Relaxed structures: P4/mmm TiAlN2(001) [rock salt (100)] on F-43m ScAuSn(110)

10 cells of TiAlN2(001) on 3 of ScAuSn(110), with [120] along [001]; the film is strained by +4.7% and −1.3% in the plane and −0.8% along its normal. The learned potential PET-MAD placed the film on the substrate, for up to three pairs of terminations. DFT then relaxed up to 6 Å on each side of the interface, with the rest of the substrate held and the rest of the film rigid, and the same atoms of each slab alone.

The interface (30 Al, 30 Au, 60 N, 30 Sc, 30 Sn and 30 Ti atoms), relaxed in r2SCAN+rVV10:
210
Lattice="0 6.4499 0 -13.6822 0 0 0 0 48" pbc="T T F"
Sn -11.407 0.13 7.07
Sn -6.846 0.13 7.07
Sn -2.285 0.13 7.07
Sc -11.403 3.28 7.401
Sc -6.842 3.28 7.401
Sc -2.281 3.28 7.401
Au -9.123 4.958 7.351
Au -4.562 4.958 7.351
Au -0.001 4.958 7.351
Sc -13.681 0.005 9.566
Sc -9.12 0.005 9.566
Sc -4.559 0.005 9.566
Au -11.401 1.576 9.593
Au -6.84 1.576 9.593
Au -2.279 1.576 9.593
Sn -9.123 3.204 9.578
Sn -4.562 3.204 9.578
Sn -0.001 3.204 9.578
Sn -11.402 0 11.865
Sn -6.841 0 11.865
Sn -2.28 0 11.865
Sc -11.402 3.225 11.865
Sc -6.841 3.225 11.865
Sc -2.28 3.225 11.865
Au -9.121 4.837 11.865
Au -4.561 4.837 11.865
Au 0 4.837 11.865
Sc -9.121 0 14.145
Sc -4.561 0 14.145
Sc 0 0 14.145
Au -11.402 1.613 14.145
Au -6.841 1.613 14.145
Au -2.28 1.613 14.145
Sn -9.121 3.225 14.145
Sn -4.561 3.225 14.145
Sn 0 3.225 14.145
Sn -11.402 0 16.426
Sn -6.841 0 16.426
Sn -2.28 0 16.426
Sc -11.402 3.225 16.426
Sc -6.841 3.225 16.426
Sc -2.28 3.225 16.426
Au -9.121 4.837 16.426
Au -4.561 4.837 16.426
Au 0 4.837 16.426
Sc -9.121 0 18.706
Sc -4.561 0 18.706
Sc 0 0 18.706
Au -11.402 1.613 18.706
Au -6.841 1.613 18.706
Au -2.28 1.613 18.706
Sn -9.121 3.225 18.706
Sn -4.561 3.225 18.706
Sn 0 3.225 18.706
Sn -11.402 0 20.986
Sn -6.841 0 20.986
Sn -2.28 0 20.986
Sc -11.402 3.225 20.986
Sc -6.841 3.225 20.986
Sc -2.28 3.225 20.986
Au -9.121 4.837 20.986
Au -4.561 4.837 20.986
Au 0 4.837 20.986
Sc -9.121 0 23.267
Sc -4.561 0 23.267
Sc 0 0 23.267
Au -11.402 1.613 23.267
Au -6.841 1.613 23.267
Au -2.28 1.613 23.267
Sn -9.121 3.225 23.267
Sn -4.561 3.225 23.267
Sn 0 3.225 23.267
Sn -6.878 0.019 25.499
Sc -6.848 3.272 25.489
Au -13.673 4.815 25.53
Au -4.526 4.829 25.482
Au -9.154 4.908 25.528
Sn -11.423 0.035 25.589
Sc -11.387 3.231 25.563
Sc -2.276 3.157 25.621
Sn -2.235 6.432 25.591
Sc -4.694 0.036 27.608
Au -6.841 1.641 27.738
Sn -0.044 3.179 27.836
Sn -4.584 3.257 27.812
Sn -9.019 3.444 27.828
Au -11.372 1.639 27.916
Sc -9.101 0.202 27.97
Au -2.289 1.449 27.987
Sc -13.519 6.21 28.004
Ti -11.241 0.029 30.449
N -9.119 0.597 30.445
Ti -7.028 1.26 30.354
Ti -9.9 2.558 30.401
Ti -12.563 3.893 30.446
Ti -5.676 3.885 30.446
Ti -0.288 1.379 30.5
Ti -3.007 2.612 30.466
Ti -8.469 5.049 30.51
Ti -1.621 5.18 30.548
N -13.256 5.872 30.457
N -10.555 4.514 30.648
Ti -4.22 0.043 30.688
N -5.004 1.933 30.711
N -7.713 3.201 30.699
N -0.976 3.264 30.749
N -3.602 4.565 30.712
N -6.389 5.779 30.652
N -11.905 1.971 30.782
N -2.31 0.665 30.861
Al -9.12 0.65 32.525
N -11.19 0.004 32.632
Al -5.059 1.957 32.649
N -9.803 2.56 32.624
Al -7.779 3.187 32.611
N -12.578 3.937 32.645
Al -10.528 4.524 32.596
N -8.479 5.184 32.631
Al -13.231 5.837 32.583
Al -6.418 5.809 32.608
Al -2.224 0.697 32.728
N -7.111 1.269 32.659
N -0.223 1.292 32.671
Al -11.867 1.949 32.658
N -2.985 2.613 32.692
Al -0.911 3.264 32.659
N -5.69 3.879 32.659
Al -3.686 4.501 32.668
N -1.539 5.198 32.678
N -4.407 6.444 32.709
Ti -11.179 0.008 34.704
Ti -4.369 0.011 34.721
N -9.142 0.653 34.745
N -2.292 0.663 34.748
Ti -7.106 1.287 34.714
Ti -0.217 1.305 34.728
N -5.042 1.948 34.743
N -11.863 1.956 34.725
Ti -9.812 2.58 34.7
Ti -2.985 2.605 34.72
N -7.773 3.235 34.72
N -0.919 3.239 34.744
Ti -12.553 3.907 34.711
Ti -5.729 3.881 34.716
N -10.503 4.521 34.724
N -3.661 4.534 34.746
Ti -8.466 5.176 34.697
Ti -1.586 5.176 34.717
N -6.415 5.81 34.747
N -13.229 5.827 34.76
N -11.188 0.013 36.792
N -4.347 0.013 36.792
Al -9.136 0.658 36.792
Al -2.295 0.658 36.792
N -7.084 1.303 36.792
N -0.242 1.303 36.792
Al -11.872 1.948 36.792
Al -5.031 1.948 36.792
N -9.82 2.593 36.792
N -2.979 2.593 36.792
Al -7.768 3.238 36.792
Al -0.927 3.238 36.792
N -12.556 3.883 36.792
N -5.715 3.883 36.792
Al -10.504 4.528 36.792
Al -3.663 4.528 36.792
N -8.452 5.173 36.792
N -1.611 5.173 36.792
Al -13.241 5.818 36.792
Al -6.399 5.818 36.792
N -9.137 0.658 38.846
N -2.296 0.658 38.846
N -11.873 1.948 38.846
N -5.032 1.948 38.846
N -7.769 3.238 38.846
N -0.927 3.238 38.846
N -10.505 4.528 38.846
N -3.664 4.528 38.846
N -13.241 5.818 38.846
N -6.4 5.818 38.846
Ti -11.188 0.014 38.856
Ti -4.347 0.014 38.856
Ti -7.084 1.304 38.856
Ti -0.243 1.304 38.856
Ti -9.82 2.594 38.856
Ti -2.979 2.594 38.856
Ti -12.557 3.884 38.856
Ti -5.716 3.884 38.856
Ti -8.452 5.174 38.856
Ti -1.611 5.174 38.856
Al -9.133 0.662 40.9
Al -2.292 0.662 40.9
Al -11.869 1.952 40.9
Al -5.028 1.952 40.9
Al -7.764 3.242 40.9
Al -0.923 3.242 40.9
Al -10.501 4.532 40.9
Al -3.66 4.532 40.9
Al -13.237 5.822 40.9
Al -6.396 5.822 40.9
N -11.195 0.015 40.988
N -4.354 0.015 40.988
N -7.091 1.305 40.988
N -0.25 1.305 40.988
N -9.827 2.595 40.988
N -2.986 2.595 40.988
N -12.564 3.885 40.988
N -5.722 3.885 40.988
N -8.459 5.175 40.988
N -1.618 5.175 40.988

The strained slab of P4/mmm TiAlN2(001) [rock salt (100)] alone (30 Al, 60 N and 30 Ti atoms), relaxed in r2SCAN+rVV10:
120
Lattice="0 6.4499 0 -13.6822 0 0 0 0 24" pbc="T T F"
Ti -11.189 0.025 6.831
Ti -4.348 0.026 6.831
N -9.137 0.671 6.796
N -2.296 0.671 6.796
Ti -7.085 1.316 6.831
Ti -0.244 1.316 6.831
N -11.873 1.961 6.796
N -5.032 1.961 6.796
Ti -9.821 2.606 6.831
Ti -2.98 2.606 6.831
N -7.769 3.251 6.796
N -0.928 3.251 6.796
Ti -12.558 3.895 6.831
Ti -5.717 3.896 6.831
N -10.505 4.541 6.796
N -3.664 4.541 6.796
Ti -8.453 5.185 6.831
Ti -1.612 5.186 6.831
N -13.242 5.831 6.796
N -6.401 5.831 6.796
N -11.19 0.025 8.835
N -4.349 0.025 8.835
Al -9.136 0.671 8.846
Al -2.295 0.671 8.846
N -7.086 1.315 8.835
N -0.245 1.315 8.835
Al -11.872 1.961 8.846
Al -5.031 1.961 8.846
N -9.822 2.606 8.835
N -2.981 2.605 8.835
Al -7.767 3.251 8.846
Al -0.926 3.251 8.846
N -12.558 3.895 8.835
N -5.717 3.896 8.835
Al -10.504 4.541 8.846
Al -3.663 4.541 8.846
N -8.454 5.186 8.835
N -1.612 5.186 8.835
Al -13.24 5.831 8.846
Al -6.399 5.831 8.846
Ti -11.189 0.026 10.911
Ti -4.348 0.026 10.911
N -9.137 0.671 10.906
N -2.296 0.671 10.906
Ti -7.085 1.315 10.911
Ti -0.244 1.315 10.911
N -11.873 1.961 10.906
N -5.032 1.961 10.906
Ti -9.821 2.606 10.911
Ti -2.98 2.606 10.911
N -7.769 3.251 10.906
N -0.927 3.251 10.906
Ti -12.558 3.895 10.911
Ti -5.716 3.895 10.911
N -10.505 4.54 10.906
N -3.664 4.54 10.906
Ti -8.453 5.185 10.911
Ti -1.612 5.185 10.911
N -13.241 5.83 10.906
N -6.4 5.83 10.906
N -11.189 0.025 12.977
N -4.348 0.025 12.977
Al -9.137 0.67 12.977
Al -2.296 0.67 12.977
N -7.084 1.315 12.977
N -0.243 1.315 12.977
Al -11.873 1.96 12.977
Al -5.032 1.96 12.977
N -9.821 2.605 12.977
N -2.98 2.605 12.977
Al -7.768 3.25 12.977
Al -0.927 3.25 12.977
N -12.557 3.895 12.977
N -5.716 3.895 12.977
Al -10.505 4.54 12.977
Al -3.664 4.54 12.977
N -8.453 5.185 12.977
N -1.611 5.185 12.977
Al -13.241 5.83 12.977
Al -6.4 5.83 12.977
Ti -11.189 0.026 15.04
Ti -4.348 0.026 15.04
N -9.137 0.671 15.03
N -2.296 0.671 15.03
Ti -7.085 1.316 15.04
Ti -0.243 1.316 15.04
N -11.874 1.961 15.03
N -5.033 1.961 15.03
Ti -9.821 2.606 15.04
Ti -2.98 2.606 15.04
N -7.769 3.25 15.03
N -0.928 3.25 15.03
Ti -12.557 3.896 15.04
Ti -5.716 3.896 15.04
N -10.506 4.54 15.03
N -3.664 4.54 15.03
Ti -8.453 5.186 15.04
Ti -1.612 5.186 15.04
N -13.242 5.83 15.03
N -6.401 5.83 15.03
Al -9.133 0.674 17.085
Al -2.292 0.674 17.085
Al -11.87 1.964 17.085
Al -5.029 1.964 17.085
Al -7.765 3.254 17.085
Al -0.924 3.254 17.085
Al -10.502 4.544 17.085
Al -3.66 4.544 17.085
Al -13.238 5.834 17.085
Al -6.397 5.834 17.085
N -11.196 0.027 17.172
N -4.355 0.027 17.172
N -7.091 1.317 17.172
N -0.25 1.317 17.172
N -9.828 2.607 17.172
N -2.987 2.607 17.172
N -12.564 3.897 17.172
N -5.723 3.897 17.172
N -8.46 5.187 17.172
N -1.618 5.187 17.172

The interface (30 Al, 30 Au, 60 N, 30 Sc, 30 Sn and 30 Ti atoms), relaxed in r2SCAN+rVV10:
210
Lattice="0 6.4499 0 -13.6822 0 0 0 0 48" pbc="T T F"
Sn -11.407 0.13 7.09
Sn -6.846 0.13 7.09
Sn -2.285 0.13 7.09
Sc -11.403 3.28 7.421
Sc -6.842 3.28 7.421
Sc -2.281 3.28 7.421
Au -9.123 4.958 7.37
Au -4.562 4.958 7.37
Au -0.001 4.958 7.37
Sc -13.681 0.005 9.586
Sc -9.12 0.005 9.586
Sc -4.559 0.005 9.586
Au -11.401 1.576 9.613
Au -6.84 1.576 9.613
Au -2.279 1.576 9.613
Sn -9.123 3.204 9.598
Sn -4.562 3.204 9.598
Sn -0.001 3.204 9.598
Sn -11.402 0 11.885
Sn -6.841 0 11.885
Sn -2.28 0 11.885
Sc -11.402 3.225 11.885
Sc -6.841 3.225 11.885
Sc -2.28 3.225 11.885
Au -9.121 4.837 11.885
Au -4.561 4.837 11.885
Au 0 4.837 11.885
Sc -9.121 0 14.165
Sc -4.561 0 14.165
Sc 0 0 14.165
Au -11.402 1.613 14.165
Au -6.841 1.613 14.165
Au -2.28 1.613 14.165
Sn -9.121 3.225 14.165
Sn -4.561 3.225 14.165
Sn 0 3.225 14.165
Sn -11.402 0 16.445
Sn -6.841 0 16.445
Sn -2.28 0 16.445
Sc -11.402 3.225 16.445
Sc -6.841 3.225 16.445
Sc -2.28 3.225 16.445
Au -9.121 4.837 16.445
Au -4.561 4.837 16.445
Au 0 4.837 16.445
Sc -9.121 0 18.726
Sc -4.561 0 18.726
Sc 0 0 18.726
Au -11.402 1.613 18.726
Au -6.841 1.613 18.726
Au -2.28 1.613 18.726
Sn -9.121 3.225 18.726
Sn -4.561 3.225 18.726
Sn 0 3.225 18.726
Sn -11.402 0 21.006
Sn -6.841 0 21.006
Sn -2.28 0 21.006
Sc -11.402 3.225 21.006
Sc -6.841 3.225 21.006
Sc -2.28 3.225 21.006
Au -9.121 4.837 21.006
Au -4.561 4.837 21.006
Au 0 4.837 21.006
Sc -9.121 0 23.287
Sc -4.561 0 23.287
Sc 0 0 23.287
Au -11.402 1.613 23.287
Au -6.841 1.613 23.287
Au -2.28 1.613 23.287
Sn -9.121 3.225 23.287
Sn -4.561 3.225 23.287
Sn 0 3.225 23.287
Sn -6.878 0.001 25.526
Sc -11.384 3.225 25.526
Sc -6.857 3.239 25.519
Au -4.562 4.853 25.543
Au -0.019 4.851 25.542
Sn -11.386 6.417 25.508
Sn -2.297 0.001 25.648
Sc -2.306 3.207 25.627
Au -9.138 4.847 25.556
Sn -13.614 3.162 27.745
Au -11.359 1.478 27.76
Au -6.878 1.577 27.763
Sc -4.787 6.366 27.846
Au -2.412 1.688 27.933
Sn -4.706 3.298 27.871
Sn -8.928 3.432 27.926
Sc -0.01 6.418 27.937
Sc -9.082 0.083 27.96
Al -11.067 3.05 29.723
Al -11.06 0.14 30.142
Al -13.239 4.427 30.115
N -0.237 6.145 30.097
Al -6.62 1.673 30.226
Al -7.809 5.277 30.188
N -9.134 0.208 30.501
Al -5.382 4.12 30.562
N -11.392 4.709 30.586
Al -2.918 2.777 30.681
N -7.263 3.513 30.725
N -6.079 6.067 30.686
Al -0.287 1.514 30.777
N -11.991 1.762 30.789
N -1.001 3.382 30.825
N -3.566 4.76 30.837
N -2.437 0.906 30.902
N -4.836 2.178 30.852
Al -1.846 5.514 30.865
Al -4.271 0.288 31.012
Ti -9.118 0.712 32.405
Ti -7.753 3.392 32.582
Ti -10.609 4.637 32.572
Ti -11.792 2.076 32.708
N -0.215 1.444 32.848
N -9.787 2.724 32.805
Ti -6.381 6.004 32.808
N -11.132 0.123 32.931
Ti -2.266 0.906 32.933
N -7.101 1.462 32.857
Ti -5.033 2.18 32.896
Ti -0.833 3.444 32.863
Ti -3.646 4.67 32.94
N -8.432 5.302 32.903
N -1.573 5.377 32.878
Ti -13.172 5.945 32.945
N -4.326 0.208 32.963
N -2.943 2.796 32.972
N -12.528 4.004 33.007
N -5.682 4.084 32.958
Al -9.755 2.747 34.818
Al -8.488 5.31 34.846
Al -11.038 0.188 34.882
Al -4.376 0.186 34.943
N -9.109 0.814 34.921
Al -7.179 1.447 34.868
Al -0.159 1.486 34.925
N -11.843 2.076 34.931
N -7.751 3.388 34.915
Al -12.44 4.02 34.947
Al -5.797 4.032 34.931
N -10.468 4.664 34.911
Al -1.577 5.347 34.94
N -13.244 5.982 34.931
N -6.376 5.995 34.93
N -2.25 0.832 34.97
N -5.001 2.127 34.963
Al -2.94 2.774 34.965
N -0.907 3.398 34.958
N -3.598 4.721 34.973
N -11.161 0.173 37.007
N -4.32 0.173 37.007
Ti -9.108 0.818 37.007
Ti -2.267 0.818 37.007
N -7.056 1.463 37.007
N -0.215 1.463 37.007
Ti -11.845 2.108 37.007
Ti -5.004 2.108 37.007
N -9.792 2.753 37.007
N -2.951 2.753 37.007
Ti -7.74 3.398 37.007
Ti -0.899 3.398 37.007
N -12.529 4.043 37.007
N -5.688 4.043 37.007
Ti -10.477 4.688 37.007
Ti -3.635 4.688 37.007
N -8.424 5.333 37.007
N -1.583 5.333 37.007
Ti -13.213 5.978 37.007
Ti -6.372 5.978 37.007
Al -11.155 0.175 39.067
Al -4.313 0.175 39.067
N -9.111 0.819 39.066
N -2.27 0.819 39.066
Al -7.05 1.465 39.067
Al -0.209 1.465 39.067
N -11.847 2.108 39.066
N -5.006 2.108 39.066
Al -9.786 2.755 39.067
Al -2.945 2.755 39.067
N -7.743 3.398 39.066
N -0.902 3.398 39.066
Al -12.523 4.045 39.067
Al -5.682 4.045 39.067
N -10.479 4.688 39.066
N -3.638 4.688 39.066
Al -8.418 5.335 39.067
Al -1.577 5.335 39.067
N -13.216 5.978 39.066
N -6.375 5.978 39.066
N -11.164 0.174 41.092
N -4.323 0.174 41.092
Ti -9.113 0.818 41.054
Ti -2.272 0.818 41.054
N -7.06 1.464 41.092
N -0.218 1.464 41.092
Ti -11.849 2.108 41.054
Ti -5.008 2.108 41.054
N -9.796 2.754 41.092
N -2.955 2.754 41.092
Ti -7.745 3.398 41.054
Ti -0.903 3.398 41.054
N -12.533 4.044 41.092
N -5.691 4.044 41.092
Ti -10.481 4.688 41.054
Ti -3.64 4.688 41.054
N -8.428 5.334 41.092
N -1.587 5.334 41.092
Ti -13.217 5.978 41.054
Ti -6.376 5.978 41.054

The strained slab of P4/mmm TiAlN2(001) [rock salt (100)] alone (30 Al, 60 N and 30 Ti atoms), relaxed in r2SCAN+rVV10:
120
Lattice="0 6.4499 0 -13.6822 0 0 0 0 24" pbc="T T F"
N -9.136 0.876 6.797
N -2.297 0.876 6.797
N -11.873 2.166 6.797
N -5.033 2.167 6.797
N -7.77 3.456 6.797
N -0.926 3.456 6.797
N -10.506 4.747 6.797
N -3.663 4.746 6.797
N -13.242 6.037 6.797
N -6.399 6.036 6.797
Al -11.169 0.236 6.911
Al -4.329 0.237 6.911
Al -7.066 1.526 6.911
Al -0.223 1.526 6.911
Al -9.802 2.817 6.91
Al -2.959 2.816 6.911
Al -12.537 4.107 6.911
Al -5.695 4.106 6.911
Al -8.432 5.396 6.911
Al -1.592 5.397 6.91
N -11.181 0.233 8.936
N -4.34 0.233 8.936
Ti -9.129 0.878 8.933
Ti -2.288 0.878 8.933
N -7.076 1.523 8.936
N -0.235 1.523 8.937
Ti -11.864 2.168 8.933
Ti -5.024 2.168 8.933
N -9.813 2.813 8.937
N -2.972 2.813 8.937
Ti -7.761 3.458 8.933
Ti -0.92 3.458 8.933
N -12.55 4.103 8.937
N -5.708 4.103 8.937
Ti -10.496 4.748 8.933
Ti -3.655 4.748 8.933
N -8.445 5.393 8.937
N -1.604 5.393 8.936
Ti -13.234 6.038 8.933
Ti -6.392 6.038 8.933
Al -11.18 0.233 11.009
Al -4.339 0.233 11.009
N -9.129 0.878 11.014
N -2.288 0.878 11.014
Al -7.076 1.523 11.009
Al -0.235 1.523 11.009
N -11.865 2.168 11.014
N -5.024 2.168 11.014
Al -9.812 2.813 11.01
Al -2.971 2.813 11.01
N -7.761 3.458 11.014
N -0.919 3.458 11.014
Al -12.549 4.103 11.009
Al -5.708 4.103 11.009
N -10.497 4.748 11.014
N -3.656 4.748 11.014
Al -8.444 5.393 11.01
Al -1.603 5.393 11.01
N -13.234 6.038 11.014
N -6.392 6.037 11.014
N -11.181 0.232 13.085
N -4.34 0.232 13.085
Ti -9.129 0.877 13.085
Ti -2.288 0.877 13.085
N -7.077 1.522 13.085
N -0.235 1.522 13.085
Ti -11.865 2.167 13.085
Ti -5.024 2.167 13.085
N -9.813 2.812 13.085
N -2.972 2.812 13.085
Ti -7.761 3.457 13.085
Ti -0.919 3.457 13.085
N -12.549 4.102 13.085
N -5.708 4.102 13.085
Ti -10.497 4.747 13.085
Ti -3.656 4.747 13.085
N -8.445 5.392 13.085
N -1.604 5.392 13.085
Ti -13.234 6.037 13.085
Ti -6.392 6.037 13.085
Al -11.175 0.234 15.145
Al -4.334 0.234 15.145
N -9.132 0.877 15.144
N -2.29 0.877 15.144
Al -7.07 1.524 15.145
Al -0.229 1.524 15.145
N -11.868 2.167 15.144
N -5.027 2.167 15.144
Al -9.807 2.814 15.145
Al -2.966 2.814 15.145
N -7.763 3.457 15.144
N -0.922 3.457 15.144
Al -12.543 4.104 15.145
Al -5.702 4.104 15.145
N -10.5 4.747 15.144
N -3.659 4.747 15.144
Al -8.438 5.394 15.145
Al -1.597 5.394 15.145
N -13.236 6.037 15.144
N -6.395 6.037 15.144
Ti -9.133 0.877 17.132
Ti -2.292 0.877 17.132
Ti -11.87 2.167 17.132
Ti -5.029 2.167 17.132
Ti -7.765 3.457 17.132
Ti -0.924 3.457 17.132
Ti -10.502 4.747 17.132
Ti -3.66 4.747 17.132
Ti -13.238 6.037 17.132
Ti -6.397 6.037 17.132
N -11.185 0.233 17.17
N -4.344 0.233 17.17
N -7.08 1.523 17.17
N -0.239 1.523 17.17
N -9.817 2.813 17.17
N -2.975 2.813 17.17
N -12.553 4.103 17.17
N -5.712 4.103 17.17
N -8.448 5.393 17.17
N -1.607 5.393 17.17
